Relaxed structures from a DFT study of gaseous BF(NH2)2; name: diaminofluoroborane

They can include metastable forms and fragments. An ion may have rearranged or come apart. Learned potentials proposed many of the starting structures.

The neutral form of BF(NH2)2 (1 B, 1 F, 4 H and 2 N atoms, singlet), relaxed in ωB97X-D3(BJ):
8
pbc="F F F"
B 0.027 -0.423 0.125
F 0.103 -1.724 0.505
N 0.836 -0.007 -0.959
H 1.447 -0.65 -1.431
H 0.854 0.929 -1.321
N -0.858 0.418 0.841
H -0.996 1.391 0.64
H -1.412 0.065 1.6

The cation of BF(NH2)2 (1 B, 1 F, 4 H and 2 N atoms, charge +1, doublet), relaxed in ωB97X-D3(BJ):
8
pbc="F F F"
B 0.029 -0.519 0.151
F 0.097 -1.776 0.524
N 0.815 -0.005 -0.927
H 1.461 -0.598 -1.445
H 0.794 0.957 -1.252
N -0.838 0.414 0.806
H -0.93 1.394 0.556
H -1.429 0.133 1.587
